Relaxed structures: F-43m ZnS(110) on Pm-3m SrTiO3(100)

3 cells of ZnS(110) on 4 of SrTiO3(100), with [001] along [011]; the film is strained by +2.8% and −3.1% in the plane and −0.4% along its normal. The learned potential PET-MAD placed the film on the substrate, for up to three pairs of terminations. DFT then relaxed up to 6 Å on each side of the interface, with the rest of the substrate held and the rest of the film rigid, and the same atoms of each slab alone.

The interface (60 O, 30 S, 20 Sr, 20 Ti and 30 Zn atoms), relaxed in r2SCAN+rVV10:
160
Lattice="3.902 3.902 0 -7.804 7.804 0 0 0 50.4" pbc="T T F"
O 1.948 1.948 6.737
O -1.954 5.85 6.737
O 1.948 5.85 6.737
O -1.954 9.752 6.737
Sr -3.898 3.904 6.946
Sr 0.004 3.904 6.946
Sr -7.8 7.806 6.946
Sr -3.898 7.806 6.946
Ti -1.95 1.952 8.638
Ti 1.952 1.952 8.638
Ti -5.852 5.854 8.638
Ti -1.95 5.854 8.638
O -0.001 1.949 8.683
O -1.952 3.9 8.682
O 1.95 3.9 8.682
O -3.903 5.851 8.683
O -0.001 5.851 8.683
O -5.854 7.802 8.682
O -1.952 7.802 8.682
O -3.903 9.753 8.683
O 1.95 1.949 10.649
O -1.952 5.851 10.649
O 1.95 5.851 10.649
O -1.952 9.753 10.649
Sr 0.002 0.001 10.691
Sr -3.9 3.903 10.691
Sr 0.002 3.903 10.691
Sr -3.9 7.805 10.691
Ti -1.951 1.951 12.584
O 0 1.951 12.584
Ti 1.951 1.951 12.584
O -1.951 3.902 12.584
O 1.951 3.902 12.584
Ti -5.853 5.853 12.584
O -3.902 5.853 12.584
Ti -1.951 5.853 12.584
O 0 5.853 12.584
O -5.853 7.804 12.584
O -1.951 7.804 12.584
O -3.902 9.755 12.584
Sr 0 0 14.535
O -1.951 1.951 14.535
O 1.951 1.951 14.535
Sr -3.902 3.902 14.535
Sr 0 3.902 14.535
O -5.853 5.853 14.535
O -1.951 5.853 14.535
Sr -3.902 7.804 14.535
Ti -1.951 1.951 16.486
O 0 1.951 16.486
Ti 1.951 1.951 16.486
O -1.951 3.902 16.486
O 1.951 3.902 16.486
Ti -5.853 5.853 16.486
O -3.902 5.853 16.486
Ti -1.951 5.853 16.486
O 0 5.853 16.486
O -5.853 7.804 16.486
O -1.951 7.804 16.486
O -3.902 9.755 16.486
Sr 0 0 18.437
O -1.951 1.951 18.437
O 1.951 1.951 18.437
Sr -3.902 3.902 18.437
Sr 0 3.902 18.437
O -5.853 5.853 18.437
O -1.951 5.853 18.437
Sr -3.902 7.804 18.437
O 2.007 3.909 20.248
Ti 1.927 2.004 20.344
O 0.001 5.794 20.343
O -1.897 7.776 20.291
O -3.892 9.705 20.325
O 0.003 1.986 20.424
O -3.869 5.873 20.423
Ti -1.964 5.898 20.379
Ti 1.908 5.861 20.396
Ti -1.983 9.765 20.395
O -1.984 3.887 20.502
O -5.877 7.796 20.474
O 2.041 2.226 22.262
Sr 3.836 3.952 22.294
Sr -3.892 7.809 22.3
O -1.971 9.496 22.288
Sr -0.061 3.971 22.383
O 1.823 5.639 22.377
O -1.801 6.026 22.45
Sr -0.018 7.811 22.408
O -5.888 7.798 23.792
O 0.076 1.955 23.946
O -3.934 5.88 24.022
Ti 1.904 1.963 24.063
O -1.92 3.866 24.054
O -3.852 9.601 24.116
Ti -5.972 6.017 24.18
Ti -1.909 2.063 24.289
Ti -2.153 5.89 24.33
O 2.202 3.688 24.649
O 0.16 5.767 24.683
O -1.948 7.691 24.769
Zn 3.193 3.618 26.437
S -3.372 4.639 26.632
S -6.283 6.83 26.576
S -1.089 1.951 26.671
Zn 0.528 6.239 26.666
Zn -1.76 8.453 26.675
S 2.254 2.47 28.299
Zn -5.233 7.964 28.326
Zn -0.004 2.884 28.467
S -0.334 5.159 28.485
S -2.934 7.677 28.471
Zn -2.623 5.399 28.611
S -0.95 1.841 30.326
Zn 3.212 3.419 30.253
S -6.18 7.088 30.294
Zn -2.003 8.704 30.334
S -3.62 4.433 30.41
Zn 0.675 6.067 30.357
S 2.278 2.51 32.217
Zn -0.017 2.816 32.217
S -0.323 5.111 32.217
Zn -2.619 5.417 32.217
S -2.925 7.713 32.217
Zn -5.22 8.019 32.217
S -0.974 1.859 34.109
Zn 3.234 3.466 34.108
S -3.575 4.461 34.109
Zn 0.633 6.068 34.108
S -6.176 7.062 34.109
Zn -1.968 8.669 34.108
S 2.278 2.51 36
Zn -0.017 2.816 36
S -0.323 5.111 36
Zn -2.619 5.417 36
S -2.925 7.713 36
Zn -5.22 8.019 36
S -0.974 1.859 37.892
Zn 3.234 3.466 37.892
S -3.575 4.461 37.892
Zn 0.633 6.068 37.892
S -6.176 7.062 37.892
Zn -1.968 8.669 37.892
S 2.293 2.521 39.803
Zn -0.008 2.822 39.752
S -0.308 5.122 39.803
Zn -2.609 5.423 39.752
S -2.91 7.724 39.803
Zn -5.211 8.024 39.752
S -0.973 1.857 41.649
S -3.574 4.458 41.649
S -6.176 7.059 41.649
Zn 3.23 3.459 41.761
Zn 0.629 6.06 41.761
Zn -1.972 8.661 41.761
Zn 0.254 3.083 43.099
Zn -2.348 5.684 43.099
Zn -4.949 8.285 43.099
S 2.343 2.57 43.688
S -0.258 5.171 43.688
S -2.859 7.772 43.688

The strained slab of F-43m ZnS(110) alone (30 S and 30 Zn atoms), relaxed in r2SCAN+rVV10:
60
Lattice="3.902 3.902 0 -7.804 7.804 0 0 0 30.72" pbc="T T F"
S -0.901 1.926 6.725
S -3.503 4.528 6.727
S -6.104 7.13 6.725
Zn 3.514 3.741 7.314
Zn 0.913 6.343 7.315
Zn -1.689 8.946 7.316
Zn -0.014 2.817 8.653
Zn -2.615 5.419 8.654
Zn -5.217 8.019 8.653
S 2.285 2.515 8.768
S -0.316 5.116 8.768
S -2.917 7.718 8.767
S -0.952 1.88 10.613
S -3.553 4.481 10.613
S -6.153 7.082 10.614
Zn 3.252 3.481 10.663
Zn 0.65 6.082 10.663
Zn -1.952 8.684 10.663
S 2.283 2.515 12.524
Zn -0.013 2.821 12.524
S -0.319 5.116 12.524
Zn -2.614 5.423 12.524
S -2.92 7.718 12.524
Zn -5.215 8.024 12.524
S -0.969 1.865 14.416
Zn 3.239 3.472 14.416
S -3.57 4.466 14.416
Zn 0.638 6.073 14.416
S -6.172 7.067 14.416
Zn -1.964 8.674 14.416
S 2.283 2.515 16.308
Zn -0.013 2.821 16.307
S -0.319 5.116 16.308
Zn -2.614 5.423 16.307
S -2.92 7.718 16.308
Zn -5.215 8.024 16.307
S -0.969 1.865 18.199
Zn 3.239 3.472 18.199
S -3.57 4.466 18.199
Zn 0.638 6.073 18.199
S -6.172 7.067 18.199
Zn -1.964 8.674 18.199
S 2.297 2.526 20.11
Zn -0.004 2.827 20.059
S -0.304 5.128 20.11
Zn -2.605 5.428 20.059
S -2.905 7.729 20.11
Zn -5.206 8.03 20.059
S -0.968 1.862 21.956
S -3.57 4.463 21.956
S -6.171 7.064 21.956
Zn 3.235 3.464 22.069
Zn 0.633 6.065 22.069
Zn -1.968 8.667 22.069
Zn 0.258 3.088 23.406
Zn -2.343 5.689 23.406
Zn -4.945 8.291 23.406
S 2.348 2.575 23.995
S -0.254 5.176 23.995
S -2.855 7.778 23.995

The interface (60 O, 30 S, 20 Sr, 20 Ti and 30 Zn atoms), relaxed in r2SCAN+rVV10:
160
Lattice="3.902 3.902 0 -7.804 7.804 0 0 0 50.4" pbc="T T F"
O 0.046 1.98 6.586
O -1.913 3.937 6.579
O 1.989 3.937 6.579
O -3.856 5.881 6.586
O 0.046 5.881 6.586
O -5.815 7.839 6.579
O -1.913 7.839 6.579
O -3.856 9.783 6.586
Ti 1.89 1.905 6.673
Ti -2.012 5.806 6.673
Ti 1.89 5.806 6.673
Ti -2.012 9.708 6.673
Sr -0.035 3.886 8.413
Sr 3.867 3.886 8.413
Sr -3.937 7.787 8.413
Sr -0.035 7.787 8.413
O -1.932 1.957 8.514
O -5.834 5.859 8.514
O -1.932 5.859 8.514
O -5.834 9.761 8.514
Ti 1.908 1.948 10.482
O 0.022 1.952 10.464
O -1.923 3.902 10.465
O 1.979 3.902 10.465
Ti -1.994 5.85 10.482
Ti 1.908 5.85 10.482
O -3.88 5.854 10.464
O 0.022 5.854 10.464
O -5.825 7.804 10.465
O -1.923 7.804 10.465
O -3.88 9.756 10.464
Ti -1.994 9.752 10.482
Sr 0 0 12.403
O -1.951 1.951 12.403
O 1.951 1.951 12.403
Sr -3.902 3.902 12.403
Sr 0 3.902 12.403
O -5.853 5.853 12.403
O -1.951 5.853 12.403
Sr -3.902 7.804 12.403
Ti -1.951 1.951 14.354
O 0 1.951 14.354
Ti 1.951 1.951 14.354
O -1.951 3.902 14.354
O 1.951 3.902 14.354
Ti -5.853 5.853 14.354
O -3.902 5.853 14.354
Ti -1.951 5.853 14.354
O 0 5.853 14.354
O -5.853 7.804 14.354
O -1.951 7.804 14.354
O -3.902 9.755 14.354
Sr 0 0 16.305
O -1.951 1.951 16.305
O 1.951 1.951 16.305
Sr -3.902 3.902 16.305
Sr 0 3.902 16.305
O -5.853 5.853 16.305
O -1.951 5.853 16.305
Sr -3.902 7.804 16.305
Ti -1.951 1.951 18.256
O 0 1.951 18.256
Ti 1.951 1.951 18.256
O -1.951 3.902 18.256
O 1.951 3.902 18.256
Ti -5.853 5.853 18.256
O -3.902 5.853 18.256
Ti -1.951 5.853 18.256
O 0 5.853 18.256
O -5.853 7.804 18.256
O -1.951 7.804 18.256
O -3.902 9.755 18.256
Sr -0.043 3.941 20.165
Sr 3.899 3.899 20.179
O 1.97 5.773 20.191
O -1.916 5.888 20.161
Sr -3.862 7.763 20.165
Sr -0.01 7.794 20.171
O -2.031 9.774 20.191
O 1.99 1.989 20.258
O -1.961 3.901 22.017
O -3.903 5.869 22.018
Ti 1.933 1.932 22.112
O 0.024 1.95 22.179
Ti -1.974 5.827 22.194
O -0.003 5.827 22.164
Ti 1.932 5.861 22.233
O -5.877 7.829 22.182
O -1.954 7.802 22.163
Ti -1.94 9.734 22.232
O 1.961 3.866 22.34
O -3.938 9.744 22.339
Sr -0.033 3.877 23.943
Sr -3.923 7.765 23.942
Sr -3.897 3.904 23.956
Sr -7.8 7.801 24.04
O -1.925 2.164 24.051
O -2.055 5.75 24.053
O -5.642 5.88 24.052
O 1.742 1.746 24.498
Zn 1.972 1.979 26.381
S 1.668 4.279 26.669
S -3.533 9.482 26.669
S -0.87 6.943 26.806
Zn -0.371 4.835 27.354
Zn -2.977 7.443 27.355
S 1.035 1.044 28.455
Zn 2.652 5.124 28.565
Zn -2.689 10.465 28.566
S -1.595 3.555 28.723
Zn -3.855 3.958 28.704
S -4.257 6.219 28.724
Zn 1.915 1.925 30.449
S 1.676 4.246 30.515
S -3.567 9.489 30.516
Zn -0.609 4.559 30.588
S -0.96 6.853 30.555
Zn -3.254 7.204 30.588
S 0.993 1.003 32.425
Zn -1.302 1.309 32.424
S -1.608 3.604 32.425
Zn -3.903 3.91 32.424
S -4.209 6.205 32.425
Zn -6.504 6.512 32.424
Zn 1.95 1.959 34.316
S 1.644 4.254 34.316
Zn -0.651 4.561 34.316
S -0.958 6.856 34.316
Zn -3.253 7.162 34.316
S -3.559 9.457 34.316
S 0.993 1.003 36.208
Zn -1.302 1.309 36.208
S -1.608 3.604 36.208
Zn -3.903 3.91 36.208
S -4.209 6.205 36.208
Zn -6.504 6.512 36.208
Zn 1.95 1.959 38.099
S 1.644 4.254 38.099
Zn -0.651 4.561 38.099
S -0.958 6.856 38.099
Zn -3.253 7.162 38.099
S -3.559 9.457 38.099
S 1.008 1.014 40.01
Zn -1.293 1.315 39.959
S -1.593 3.615 40.01
Zn -3.894 3.916 39.959
S -4.194 6.217 40.01
Zn -6.495 6.517 39.959
S 1.645 4.251 41.856
S -0.957 6.853 41.856
S -3.558 9.454 41.856
Zn 1.946 1.952 41.969
Zn -0.656 4.553 41.969
Zn -3.257 7.154 41.969
Zn -1.031 1.576 43.307
Zn -3.632 4.177 43.307
Zn -6.234 6.778 43.307
S 1.059 1.063 43.896
S -1.543 3.664 43.896
S -4.144 6.265 43.896
